Relaxed structures from a DFT study of interstitial H in amorphous InGaZnO4 (cooled at 3 K/ps)

They can include metastable forms and reference structures, such as a clean host or a free molecule. Learned potentials proposed many of the starting structures, and made any amorphous part.

A periodic cell (24 Ga, 1 H, 24 In, 96 O and 24 Zn atoms, charge -1), relaxed in HSE06:
169
Lattice="12.7998 0 0 0 12.7998 0 0 0 12.7998" pbc="T T T"
O 7.02 11.458 0.057
In 1.619 2.588 0.176
O 6.407 8.817 0.335
O 4.316 6.415 0.42
O 1.647 11.727 0.403
O 9.609 10.454 0.61
In 9.503 6.611 0.669
O 4.494 3.334 0.832
O 11.571 12.301 0.759
O 2.055 4.653 0.86
O 11.352 7.373 0.946
Ga 3.502 8.015 0.954
O 1.693 8.062 1.107
O 12.572 2.053 1.15
O 9.138 4.563 1.235
O 4.572 10.823 1.225
H 11.82 5.835 1.321
In 3.296 12.532 1.325
O 12.144 4.9 1.417
O 5.235 0.565 1.54
O 7.545 6.697 1.544
O 12.497 9.697 1.509
Ga 0.224 11.451 1.515
Ga 3.961 4.95 1.557
Zn 9.593 12.32 1.639
O 2.407 1.534 1.812
In 10.82 3.266 1.83
Ga 6.284 11.813 1.753
O 9.939 1.387 2.133
Ga 5.378 2.311 2.09
Ga 7.471 4.882 2.226
O 7.121 2.957 2.25
Ga 1.034 5.128 2.418
Zn 6.604 8.46 2.353
In 10.402 9.102 2.488
O 5.572 5.179 2.639
O 4.415 8.204 2.579
O 7.739 12.71 2.574
Ga 0.763 8.59 2.697
In 0.82 1.473 3.123
O 6.434 10.418 3.057
O 3.004 5.274 3.174
O 0.512 6.725 3.172
O 10.098 11.155 3.251
O 0.37 12.092 3.254
In 4.205 10.119 3.435
O 0.722 3.657 3.505
O 3.261 11.971 3.499
In 8.492 1.828 3.56
O 4.597 2.592 3.736
O 2.036 9.486 3.804
O 12.052 8.854 3.939
O 10.163 3.344 3.993
O 7.914 5.111 4.022
In 4.627 6.543 4.054
In 8.134 11.348 4.08
Zn 2.701 3.548 4.235
Zn 3.968 0.802 4.343
Zn 6.142 3.904 4.302
Zn 8.412 7.065 4.324
O 6.508 7.742 4.309
In 11.193 12.453 4.418
O 10.347 6.457 4.533
Ga 12.011 7.101 4.489
O 12.185 1.388 4.619
O 2.241 1.657 4.779
Zn 12.004 3.235 4.825
O 9.144 0.236 5.044
In 1.505 11.347 4.998
O 7.196 2.473 5.102
In 9.506 4.728 5.415
Zn 1.857 8.332 5.446
O 8.199 9.873 5.444
O 5.308 5.161 5.53
O 4.707 10.109 5.534
O 5.465 0.069 5.553
O 3.46 7.325 5.69
O 0.432 7.045 5.891
In 6.366 8.972 6.004
O 12.241 11.584 5.999
O 2.182 4.16 6.121
O 11.996 4.532 6.206
Ga 5.996 1.691 6.274
O 8.42 6.435 6.357
Ga 0.853 5.359 6.463
Ga 4.464 11.653 6.542
O 2.762 12.354 6.462
O 1.423 9.86 6.555
Zn 4.068 4.272 6.7
Zn 6.613 5.876 6.75
O 4.371 2.389 6.814
Zn 8.708 0.602 6.871
In 2.319 1.68 6.869
Zn 12.246 9.769 6.964
Ga 8.994 10.065 7.101
O 10.445 9.024 7.246
O 9.548 4.061 7.505
Zn 9.728 7.238 7.539
Ga 3.878 7.301 7.454
O 5.703 7.564 7.463
Zn 12.097 12.702 7.624
O 7.195 1.547 7.65
O 8.621 11.676 7.819
O 0.551 1.276 7.889
O 7.434 9.389 7.887
Zn 11.56 4.791 8.104
O 10.182 1.036 8.181
O 3.827 5.564 8.156
O 0.722 5.604 8.337
O 4.978 11.204 8.266
O 6.416 4.85 8.404
Zn 1.893 9.93 8.497
Ga 9.924 2.715 8.749
Zn 8.254 4.9 8.783
O 10.98 6.46 8.841
O 3.109 8.336 8.758
O 0.112 9.09 8.816
Zn 6.846 11.054 8.945
O 11.432 11.411 8.886
O 2.374 2.852 8.96
Zn 2.218 4.795 9.125
O 8.486 6.829 9.222
In 6.785 8.021 9.316
O 4.634 0.888 9.424
Zn 12.797 7.218 9.359
O 11.511 3.341 9.475
In 6.656 1.901 9.566
Ga 5.034 5.183 9.61
In 9.616 12.287 9.623
Ga 4.042 11.957 9.703
In 0.493 2.191 9.755
O 2.311 11.38 9.784
O 8.511 3.151 9.915
Ga 11.564 9.833 9.894
O 7.447 12.609 10.041
Ga 3.63 2.215 10.163
O 5.081 3.407 10.226
O 5.487 6.834 10.473
Ga 9.922 6.938 10.461
O 6.614 9.697 10.58
O 3.233 5.435 10.662
In 3.271 7.546 10.662
O 9.745 10.362 10.653
O 11.315 8.132 10.81
O 1.155 7.201 11.17
O 0.137 0.861 11.278
O 0.69 3.791 11.332
Zn 1.129 11.901 11.294
Zn 11.617 4.171 11.407
O 4.882 11.725 11.354
O 10.218 0.098 11.533
O 10.121 5.396 11.516
O 12.418 10.441 11.521
Ga 6.495 12.711 11.64
O 2.849 1.636 11.65
O 6.681 1.73 11.722
O 8.571 7.581 11.809
Zn 1.666 5.434 11.92
In 8.739 3.736 12.002
Zn 5.631 3.327 12.145
O 6.948 4.753 12.139
O 3.795 8.909 12.113
In 8.191 9.664 12.059
Ga 10.775 11.204 12.162
Ga 5.237 10.111 12.312
O 10.563 2.778 12.39
Ga 11.535 1.13 12.518
In 6.376 6.754 12.503
In 12.725 8.395 12.511

A periodic cell (24 Ga, 24 In, 96 O and 24 Zn atoms), relaxed in r2SCAN:
168
Lattice="12.7998 0 0 0 12.7998 0 0 0 12.7998" pbc="T T T"
O 7.109 11.401 0.042
In 1.687 2.553 0.187
O 1.708 11.772 0.297
O 4.36 6.358 0.411
O 6.427 8.748 0.379
In 9.78 6.304 0.732
O 9.638 10.395 0.665
O 4.448 3.303 0.842
O 11.571 12.231 0.752
O 1.975 4.663 0.887
Ga 3.534 7.946 0.935
O 11.12 7.793 1.02
O 12.614 1.952 1.133
O 11.849 4.871 1.112
O 1.712 7.931 1.091
O 4.616 10.791 1.193
In 3.383 12.566 1.175
O 9.102 4.376 1.278
O 5.326 0.545 1.363
O 12.745 9.765 1.471
Ga 0.345 11.559 1.462
Ga 3.958 4.929 1.593
O 7.792 6.715 1.7
Ga 6.307 11.751 1.716
Zn 9.535 12.279 1.654
O 2.457 1.516 1.833
In 10.844 3.131 1.897
Ga 5.418 2.258 2.052
Ga 0.615 5.103 2.147
O 7.164 2.876 2.228
Ga 7.505 4.832 2.26
In 10.779 9.43 2.273
O 10.127 1.171 2.445
Zn 6.522 8.393 2.362
O 5.64 5.176 2.596
O 4.402 8.183 2.581
O 7.735 12.685 2.561
Ga 0.855 8.515 2.684
O 6.45 10.368 3.049
In 0.839 1.484 3.127
O 0.386 6.669 3.083
O 3.087 5.264 3.225
O 0.331 12.118 3.228
O 10.016 11.074 3.289
O 0.537 3.696 3.382
In 4.178 10.129 3.405
O 3.244 11.987 3.417
In 8.464 1.815 3.615
O 4.683 2.515 3.703
O 2.033 9.45 3.82
O 12.05 8.869 3.851
O 10.168 3.301 4.024
O 7.88 4.971 4.094
In 4.612 6.502 4.075
Zn 2.534 3.683 4.198
In 8.037 11.358 4.152
Zn 3.931 0.807 4.286
Zn 6.105 3.84 4.321
O 10.202 6.514 4.323
O 6.48 7.715 4.308
In 11.126 12.565 4.334
Zn 8.245 6.909 4.388
Ga 11.897 7.112 4.401
O 2.265 1.795 4.733
O 12.297 1.379 4.751
Zn 12 3.211 4.88
In 1.419 11.331 4.987
O 9.104 0.203 5.073
O 7.188 2.438 5.16
In 9.55 4.719 5.446
O 8.179 9.798 5.437
O 5.459 0.018 5.518
Zn 1.83 8.329 5.49
O 4.666 10.072 5.516
O 5.3 5.124 5.551
O 3.4 7.278 5.708
O 0.316 7.096 5.815
O 12.15 11.559 5.933
In 6.325 8.942 6.035
O 2.068 4.206 6.107
O 11.863 4.619 6.161
Ga 5.943 1.648 6.273
Ga 0.755 5.429 6.434
O 8.418 6.389 6.394
O 2.733 12.363 6.371
Ga 4.429 11.631 6.516
Zn 3.985 4.242 6.642
O 1.372 9.859 6.57
In 2.264 1.667 6.84
O 4.32 2.369 6.805
Zn 6.612 5.772 6.796
Zn 8.662 0.585 6.89
Zn 12.197 9.787 6.996
Ga 8.975 10.017 7.1
O 10.425 8.973 7.269
O 9.524 4.019 7.526
Ga 3.858 7.24 7.462
O 5.693 7.488 7.457
Zn 9.694 7.203 7.608
Zn 12.03 12.682 7.568
O 7.136 1.468 7.657
O 8.582 11.634 7.804
O 0.504 1.237 7.866
O 7.412 9.351 7.918
O 3.819 5.497 8.147
O 10.173 0.98 8.166
Zn 11.533 4.757 8.151
O 4.96 11.159 8.241
O 0.688 5.603 8.312
O 6.415 4.759 8.443
Zn 1.883 9.876 8.501
Ga 9.933 2.666 8.758
Zn 8.256 4.847 8.829
O 3.104 8.293 8.762
O 0.105 9.03 8.822
O 11.401 11.333 8.84
O 10.955 6.428 8.883
Zn 6.823 11.038 8.933
O 2.339 2.816 8.974
Zn 2.187 4.763 9.079
O 8.463 6.774 9.273
In 6.746 7.965 9.33
O 4.619 0.856 9.397
Zn 12.78 7.169 9.391
O 11.487 3.32 9.481
In 6.632 1.884 9.568
Ga 5.014 5.12 9.625
In 9.591 12.234 9.611
In 0.423 2.19 9.736
Ga 4.058 11.922 9.705
O 2.327 11.326 9.758
O 8.503 3.085 9.917
Ga 11.549 9.766 9.885
O 7.433 12.569 10.046
Ga 3.595 2.155 10.167
O 5.054 3.35 10.262
O 5.484 6.762 10.506
Ga 9.91 6.854 10.523
O 3.205 5.37 10.643
O 6.571 9.64 10.628
In 3.302 7.49 10.673
O 9.736 10.293 10.68
O 11.323 8.062 10.855
O 0.119 0.787 11.219
O 1.155 7.157 11.173
Zn 1.137 11.879 11.208
O 0.697 3.713 11.377
O 4.902 11.718 11.37
O 10.188 0.034 11.538
O 12.423 10.407 11.497
O 10.13 5.298 11.574
O 2.914 1.523 11.696
Ga 6.531 12.7 11.679
O 6.758 1.738 11.754
Zn 11.713 4.197 11.901
Zn 1.672 5.384 11.9
O 8.612 7.47 11.902
In 8.699 3.554 12.022
O 3.79 8.887 12.117
In 8.213 9.551 12.075
Ga 10.779 11.158 12.145
Zn 5.601 3.299 12.166
O 6.96 4.687 12.198
Ga 5.269 10.05 12.263
Ga 11.563 1.054 12.484
O 10.529 2.637 12.479
In 12.768 8.393 12.493
In 6.52 6.689 12.566
